Relaxed structures from a DFT study of the reaction Ge2H6(g) → Ge2H5* + H* (dissociative adsorption) at two bonded surface atoms (bare Ge and bare Ge) on otherwise H-covered Ge(110)

They can include metastable forms and reference structures, such as a clean host or a free molecule. Learned potentials proposed many of the starting structures, and made any amorphous part.

A slab (Ge62H28), relaxed in r2SCAN+rVV10 with the first 24 atoms held:
90
Lattice="12.0007 0 0 0 11.3144 0 0 0 27.5" pbc="T T F"
H 0 0.889 6
H 4 0.889 6
H 8.001 0.889 6
H 2 3.354 6
H 6 3.354 6
H 10.001 3.354 6
H 0 6.546 6
H 4 6.546 6
H 8.001 6.546 6
H 2 9.011 6
H 6 9.011 6
H 10.001 9.011 6
Ge 0 0 7.257
Ge 4 0 7.257
Ge 8.001 0 7.257
Ge 2 4.243 7.257
Ge 6 4.243 7.257
Ge 10.001 4.243 7.257
Ge 0 5.657 7.257
Ge 4 5.657 7.257
Ge 8.001 5.657 7.257
Ge 2 9.9 7.257
Ge 6 9.9 7.257
Ge 10.001 9.9 7.257
Ge 4.006 1.415 9.235
Ge 7.993 1.413 9.239
Ge 11.997 1.415 9.237
Ge 2 2.819 9.228
Ge 5.999 2.834 9.238
Ge 9.996 2.826 9.237
Ge 0.001 7.08 9.228
Ge 4.002 7.071 9.245
Ge 8 7.074 9.237
Ge 2.004 8.486 9.236
Ge 6 8.485 9.237
Ge 9.999 8.489 9.237
Ge 0.007 0.003 11.23
Ge 7.988 0.003 11.238
Ge 5.995 4.246 11.23
Ge 9.995 4.25 11.222
Ge 2.009 4.261 11.203
Ge 7.994 5.664 11.23
Ge 11.998 5.664 11.215
Ge 2.009 9.901 11.229
Ge 5.994 9.88 11.242
Ge 9.996 9.913 11.225
Ge 4.008 11.313 11.225
Ge 4.005 5.676 11.259
Ge 4.032 1.42 13.213
Ge 7.987 1.432 13.226
Ge 11.994 1.426 13.223
Ge 2.019 2.811 13.193
Ge 9.998 2.835 13.213
Ge 6.003 2.872 13.246
Ge 7.993 7.065 13.234
Ge 11.997 7.112 13.18
Ge 2.022 8.486 13.22
Ge 5.971 8.454 13.239
Ge 9.978 8.496 13.21
Ge 3.971 6.998 13.331
Ge 2.188 4.559 14.896
Ge 0.013 5.655 15.139
Ge 5.914 4.329 15.205
Ge 10.012 4.266 15.18
Ge 7.989 5.625 15.2
Ge 1.995 9.922 15.19
Ge 5.999 9.91 15.195
Ge 9.991 9.921 15.183
Ge 4.001 11.3 15.184
Ge 7.993 11.307 15.19
Ge 11.993 11.302 15.186
Ge 4.066 5.957 15.644
H 1.948 3.19 16.333
H 4.009 0.892 16.434
H 11.972 0.884 16.442
H 6.041 3.371 16.415
H 10.068 3.374 16.438
H 8.036 6.543 16.439
H 0.064 6.567 16.381
H 1.994 9.035 16.45
H 10.002 9.026 16.438
H 7.995 0.876 16.453
H 5.998 9.04 16.467
Ge 2.243 3.096 17.882
H 3.749 3.28 17.999
H 1.841 1.67 18.246
H 11.511 4.692 18.604
H 1.53 6.156 18.725
Ge 0.969 4.777 19.028
H 1.082 4.492 20.521

A slab (Ge62H28), relaxed in r2SCAN+rVV10 with the first 24 atoms held:
90
Lattice="12.0007 0 0 0 11.3144 0 0 0 27.5" pbc="T T F"
H 0 0.889 6
H 4 0.889 6
H 8.001 0.889 6
H 2 3.354 6
H 6 3.354 6
H 10.001 3.354 6
H 0 6.546 6
H 4 6.546 6
H 8.001 6.546 6
H 2 9.011 6
H 6 9.011 6
H 10.001 9.011 6
Ge 0 0 7.257
Ge 4 0 7.257
Ge 8.001 0 7.257
Ge 2 4.243 7.257
Ge 6 4.243 7.257
Ge 10.001 4.243 7.257
Ge 0 5.657 7.257
Ge 4 5.657 7.257
Ge 8.001 5.657 7.257
Ge 2 9.9 7.257
Ge 6 9.9 7.257
Ge 10.001 9.9 7.257
Ge 4.006 1.415 9.235
Ge 7.992 1.411 9.241
Ge 11.996 1.414 9.236
Ge 1.998 2.816 9.228
Ge 6 2.834 9.237
Ge 9.996 2.826 9.238
Ge 0.001 7.079 9.229
Ge 4.002 7.075 9.24
Ge 8.003 7.074 9.238
Ge 2.004 8.487 9.236
Ge 6.003 8.485 9.238
Ge 10.001 8.491 9.24
Ge 0.01 0.01 11.235
Ge 4.011 0.002 11.228
Ge 7.991 0.003 11.243
Ge 6 4.245 11.229
Ge 9.997 4.248 11.225
Ge 2.007 4.257 11.205
Ge 4.004 5.666 11.244
Ge 7.997 5.666 11.233
Ge 11.998 5.664 11.219
Ge 2.01 9.906 11.224
Ge 5.992 9.877 11.245
Ge 10 9.916 11.227
Ge 0.002 1.432 13.232
Ge 4.038 1.418 13.218
Ge 7.995 1.43 13.232
Ge 2.032 2.821 13.224
Ge 10.006 2.838 13.219
Ge 6.01 2.868 13.243
Ge 7.994 7.064 13.238
Ge 11.987 7.117 13.181
Ge 5.969 8.448 13.247
Ge 2.005 8.493 13.215
Ge 9.971 8.506 13.217
Ge 3.944 7 13.299
Ge 2.224 4.626 14.846
Ge 5.941 4.324 15.199
Ge 10.037 4.273 15.183
Ge 8.01 5.627 15.207
Ge 0.046 5.661 15.15
Ge 1.999 9.919 15.189
Ge 5.995 9.906 15.202
Ge 9.996 9.927 15.195
Ge 0.002 11.305 15.195
Ge 4.002 11.301 15.19
Ge 7.991 11.303 15.196
Ge 4.097 5.955 15.629
H 0.005 0.893 16.446
H 3.994 0.898 16.434
H 6.044 3.371 16.411
H 10.08 3.385 16.441
H 8.04 6.548 16.444
H 0.095 6.577 16.388
H 2.001 9.022 16.441
H 10.004 9.024 16.443
H 7.981 0.875 16.456
H 6.001 9.031 16.469
H 2.244 4.764 18.392
H 1.95 7.217 18.352
H 5.72 5.203 18.514
H 5.416 7.659 18.537
Ge 2.609 6.065 19.102
Ge 4.997 6.355 19.206
H 2.023 6.011 20.513
H 5.453 6.392 20.664
